Relaxed surfaces of Zr3Al2B2O12 (R-3)

Miller indices refer to the conventional cell with roughly a = 4.8 Å, c = 28.0 Å. A slab's termination, or an adsorbate's site, needn't be the most stable one. Unless it was free, the lattice is the bulk crystal's, which may come from another functional.

A (0001) slab (8 Al, 8 B, 48 O and 12 Zr atoms), relaxed in r2SCAN:
76
Lattice="4.8423 0 0 0 8.3871 0 0 0 34.5336" pbc="T T F"
B 4.512 2.437 8.629
O 0.988 2.674 8.695
O 3.593 3.455 8.727
O 3.954 1.181 8.776
O 3.325 6.491 8.883
B 2.025 6.881 8.931
O 0.942 6.046 9
O 1.701 8.248 8.982
Zr 4.64 7.859 9.739
Zr 2.248 1.811 10.035
Zr 4.422 4.771 10.045
O 0.697 1.306 11.249
O 3.384 2.984 11.286
O 0.942 3.955 11.275
O 3.131 5.565 11.337
O 3.289 8.35 11.254
O 0.763 7.11 11.37
Al 2.385 6.996 12.302
Al 0.032 2.754 12.395
Al 2.425 4.205 12.399
Al 4.831 8.381 12.489
O 4.141 1.404 13.445
O 1.604 2.84 13.422
O 4.01 4.099 13.45
O 1.682 5.584 13.411
O 3.931 7.085 13.454
O 1.57 8.306 13.459
Zr 2.431 1.378 14.431
Zr 4.828 5.605 14.387
B 0.006 0 16.021
O 0.678 1.209 16.036
O 3.122 3.003 16.034
O 1.034 4.174 16.022
B 2.416 4.192 15.999
O 3.091 5.398 16.031
O 0.714 7.201 16.041
O 3.466 8.368 16.049
Zr 4.841 2.81 17.263
Zr 2.423 6.975 17.271
O 1.743 0.189 18.498
B 2.415 1.397 18.513
O 3.797 1.417 18.485
O 1.707 2.584 18.493
O 4.173 4.387 18.503
B 0.006 5.593 18.535
O 1.388 5.611 18.512
O 4.141 6.781 18.499
Zr 4.833 0.02 20.102
Zr 2.436 4.18 20.147
O 0.851 1.479 21.075
O 3.333 2.7 21.08
O 0.739 4.201 21.123
O 3.253 5.686 21.084
O 0.817 6.945 21.112
O 3.122 8.381 21.089
Al 2.433 1.404 22.044
Al 4.838 5.58 22.135
Al 2.389 7.031 22.139
Al 0.036 2.789 22.232
O 1.658 2.675 23.164
O 4.133 4.22 23.197
O 3.879 6.801 23.248
O 1.724 0.092 23.284
O 3.974 1.435 23.28
O 1.48 5.83 23.259
Zr 2.842 5.014 24.489
Zr 0.173 7.974 24.499
Zr 2.624 1.926 24.795
O 1.479 3.739 25.533
O 0.721 1.537 25.551
B 0.396 2.904 25.603
O 3.939 3.294 25.651
O 3.31 0.217 25.758
O 3.67 6.33 25.807
O 1.433 7.111 25.838
B 2.752 7.348 25.905

A (0001) slab (4 Al, 4 B, 24 O and 6 Zr atoms), relaxed in r2SCAN with the first 18 atoms held:
38
Lattice="4.8423 0 0 -2.4211 4.1935 0 0 0 32.9428" pbc="T T F"
O 3.137 0.005 12.588
O 0.857 1.474 12.588
O 3.269 2.714 12.588
Al 0 2.796 13.633
Al 2.421 1.398 13.656
O -0.848 1.48 14.701
O 1.564 2.719 14.701
O -0.716 4.188 14.701
Zr 0 0 15.676
O 0.709 1.609 17.296
O -1.382 2.776 17.296
B 0 2.796 17.267
O 0.674 4.003 17.296
Zr 2.421 1.398 18.528
B 0 0 19.789
O 1.382 0.02 19.76
O 4.134 1.187 19.76
O 1.747 2.986 19.76
B 0 0 7.484
O 0.536 1.243 7.537
O -1.613 3.108 7.537
O 1.077 4.036 7.537
Zr 0 2.796 8.681
O 1.71 0.214 10.041
O 3.802 1.374 10.041
O 1.751 2.606 10.041
B 2.421 1.398 10.052
Zr 0 0 11.506
Zr 0 2.796 21.287
O 3.266 0.057 22.342
O 0.838 1.337 22.342
O 3.16 2.8 22.342
Al 2.421 1.398 23.347
Al 0 0 23.36
O 1.535 0.139 24.466
O 3.954 1.26 24.466
O 1.774 2.794 24.466
Zr 0 2.796 25.237
